Relaxed structures: Ag2CdGeSe4

In Ag2CdGeSe4, one Ag atom in 8 was replaced by Mg, Zn or Hg. All runs used one cell of 32 atoms, in which the atoms and the lattice relaxed.

Ag2CdGeSe4 (I-42m), relaxed in r2SCAN:
{"group": "I-42m", "cell": {"a": 5.895, "c": 12.178}, "sites": [["Ag", "4d", 0, 0.5, 0.25], ["Cd", "2a", 0, 0, 0], ["Ge", "2b", 0, 0, 0.5], ["Se", "8i", 0.2281, 0.2281, 0.6184]]}

Ag2CdGeSe4 (I-42m), relaxed in r2SCAN+SOC:
{"group": "I-42m", "cell": {"a": 5.895, "c": 12.173}, "sites": [["Ag", "4d", 0, 0.5, 0.25], ["Cd", "2a", 0, 0, 0], ["Ge", "2b", 0, 0, 0.5], ["Se", "8i", 0.2282, 0.2282, 0.6185]]}

Mg substituting for Ag in Ag2CdGeSe4 (I-42m), 1 in 8, relaxed in r2SCAN:
{"group": "I-4", "cell": {"a": 8.399, "c": 24.191}, "sites": [["Ag", "2b", 0, 0, 0.5], ["Ag", "2c", 0, 0.5, 0.25], ["Ag", "2d", 0, 0.5, 0.75], ["Ag", "4e", 0, 0, 0.2534], ["Ag", "4f", 0, 0.5, 0.5002], ["Cd", "8g", 0.2449, 0.7505, 0.6257], ["Ge", "8g", 0.2446, 0.7486, 0.8751], ["Mg", "2a", 0, 0, 0], ["Se", "8g", 0.0167, 0.2464, 0.0643], ["Se", "8g", 0.0178, 0.7527, 0.8146], ["Se", "8g", 0.0212, 0.2501, 0.565], ["Se", "8g", 0.0232, 0.746, 0.3171]]}

Mg substituting for Ag in Ag2CdGeSe4 (I-42m), 1 in 8, relaxed in PBEsol:
{"group": "I-4", "cell": {"a": 8.356, "c": 23.776}, "sites": [["Ag", "2b", 0, 0, 0.5], ["Ag", "2c", 0, 0.5, 0.25], ["Ag", "2d", 0, 0.5, 0.75], ["Ag", "4e", 0, 0, 0.253], ["Ag", "4f", 0, 0.5, 0.5011], ["Cd", "8g", 0.2456, 0.7496, 0.626], ["Ge", "8g", 0.2458, 0.7477, 0.8746], ["Mg", "2a", 0, 0, 0], ["Se", "8g", 0.0154, 0.25, 0.064], ["Se", "8g", 0.0164, 0.7524, 0.8131], ["Se", "8g", 0.0182, 0.2493, 0.564], ["Se", "8g", 0.0201, 0.7468, 0.3153]]}

Mg substituting for Ag in Ag2CdGeSe4 (I-42m), 1 in 8, relaxed in r2SCAN+SOC:
{"group": "I-4", "cell": {"a": 8.396, "c": 24.186}, "sites": [["Ag", "2b", 0, 0, 0.5], ["Ag", "2c", 0, 0.5, 0.25], ["Ag", "2d", 0, 0.5, 0.75], ["Ag", "4e", 0, 0, 0.2534], ["Ag", "4f", 0, 0.5, 0.5001], ["Cd", "8g", 0.2449, 0.7504, 0.6257], ["Ge", "8g", 0.2447, 0.7486, 0.8751], ["Mg", "2a", 0, 0, 0], ["Se", "8g", 0.0165, 0.2464, 0.0643], ["Se", "8g", 0.0177, 0.7527, 0.8146], ["Se", "8g", 0.021, 0.2501, 0.565], ["Se", "8g", 0.023, 0.7461, 0.317]]}

Zn substituting for Ag in Ag2CdGeSe4 (I-42m), 1 in 8, relaxed in r2SCAN:
{"group": "I-4", "cell": {"a": 8.4, "c": 23.951}, "sites": [["Ag", "2b", 0, 0, 0.5], ["Ag", "2c", 0, 0.5, 0.25], ["Ag", "2d", 0, 0.5, 0.75], ["Ag", "4e", 0, 0, 0.2561], ["Ag", "4f", 0, 0.5, 0.0019], ["Cd", "8g", 0.2463, 0.7486, 0.6244], ["Ge", "8g", 0.2417, 0.7498, 0.8761], ["Se", "8g", 0.0166, 0.2379, 0.0613], ["Se", "8g", 0.0172, 0.7547, 0.8142], ["Se", "8g", 0.0214, 0.2518, 0.5643], ["Se", "8g", 0.0236, 0.7431, 0.3188], ["Zn", "2a", 0, 0, 0]]}

Zn substituting for Ag in Ag2CdGeSe4 (I-42m), 1 in 8, relaxed in PBEsol:
{"group": "I-4", "cell": {"a": 8.353, "c": 23.548}, "sites": [["Ag", "2b", 0, 0, 0.5], ["Ag", "2c", 0, 0.5, 0.25], ["Ag", "2d", 0, 0.5, 0.75], ["Ag", "4e", 0, 0, 0.256], ["Ag", "4f", 0, 0.5, 0.0012], ["Cd", "8g", 0.2469, 0.7477, 0.6247], ["Ge", "8g", 0.2426, 0.7491, 0.8757], ["Se", "8g", 0.0152, 0.2402, 0.0608], ["Se", "8g", 0.0157, 0.7546, 0.8126], ["Se", "8g", 0.0185, 0.2511, 0.5633], ["Se", "8g", 0.0204, 0.7437, 0.3171], ["Zn", "2a", 0, 0, 0]]}

Zn substituting for Ag in Ag2CdGeSe4 (I-42m), 1 in 8, relaxed in r2SCAN+SOC:
{"group": "I-4", "cell": {"a": 8.397, "c": 23.951}, "sites": [["Ag", "2b", 0, 0, 0.5], ["Ag", "2c", 0, 0.5, 0.25], ["Ag", "2d", 0, 0.5, 0.75], ["Ag", "4e", 0, 0, 0.2561], ["Ag", "4f", 0, 0.5, 0.0019], ["Cd", "8g", 0.2463, 0.7486, 0.6244], ["Ge", "8g", 0.2417, 0.7498, 0.8761], ["Se", "8g", 0.0164, 0.2379, 0.0613], ["Se", "8g", 0.0171, 0.7547, 0.8142], ["Se", "8g", 0.0212, 0.2518, 0.5643], ["Se", "8g", 0.0234, 0.7431, 0.3187], ["Zn", "2a", 0, 0, 0]]}

Hg substituting for Ag in Ag2CdGeSe4 (I-42m), 1 in 8, relaxed in r2SCAN:
{"group": "I-4", "cell": {"a": 8.407, "c": 24.323}, "sites": [["Ag", "2b", 0, 0, 0.5], ["Ag", "2c", 0, 0.5, 0.25], ["Ag", "2d", 0, 0.5, 0.75], ["Ag", "4e", 0, 0, 0.2511], ["Ag", "4f", 0, 0.5, 0.5015], ["Cd", "8g", 0.2431, 0.7503, 0.6263], ["Ge", "8g", 0.2476, 0.2516, 0.6259], ["Hg", "2a", 0, 0, 0], ["Se", "8g", 0.0171, 0.2548, 0.0667], ["Se", "8g", 0.0195, 0.751, 0.8152], ["Se", "8g", 0.0213, 0.7487, 0.3156], ["Se", "8g", 0.0221, 0.2492, 0.5654]]}

Hg substituting for Ag in Ag2CdGeSe4 (I-42m), 1 in 8, relaxed in PBEsol:
{"group": "I-4", "cell": {"a": 8.373, "c": 23.824}, "sites": [["Ag", "2b", 0, 0, 0.5], ["Ag", "2c", 0, 0.5, 0.25], ["Ag", "2d", 0, 0.5, 0.75], ["Ag", "4e", 0, 0, 0.2515], ["Ag", "4f", 0, 0.5, 0.5019], ["Cd", "8g", 0.2434, 0.7499, 0.6265], ["Ge", "8g", 0.2471, 0.2519, 0.626], ["Hg", "2a", 0, 0, 0], ["Se", "8g", 0.0154, 0.2565, 0.0658], ["Se", "8g", 0.0174, 0.7513, 0.8135], ["Se", "8g", 0.0193, 0.2489, 0.5641], ["Se", "8g", 0.0193, 0.7485, 0.3142]]}

Hg substituting for Ag in Ag2CdGeSe4 (I-42m), 1 in 8, relaxed in r2SCAN+SOC:
{"group": "I-4", "cell": {"a": 8.404, "c": 24.299}, "sites": [["Ag", "2b", 0, 0, 0.5], ["Ag", "2c", 0, 0.5, 0.25], ["Ag", "2d", 0, 0.5, 0.75], ["Ag", "4e", 0, 0, 0.2514], ["Ag", "4f", 0, 0.5, 0.5014], ["Cd", "8g", 0.243, 0.7501, 0.6262], ["Ge", "8g", 0.2478, 0.252, 0.6258], ["Hg", "2a", 0, 0, 0], ["Se", "8g", 0.0169, 0.2541, 0.0665], ["Se", "8g", 0.0193, 0.7512, 0.8151], ["Se", "8g", 0.0213, 0.7484, 0.3157], ["Se", "8g", 0.022, 0.2494, 0.5653]]}
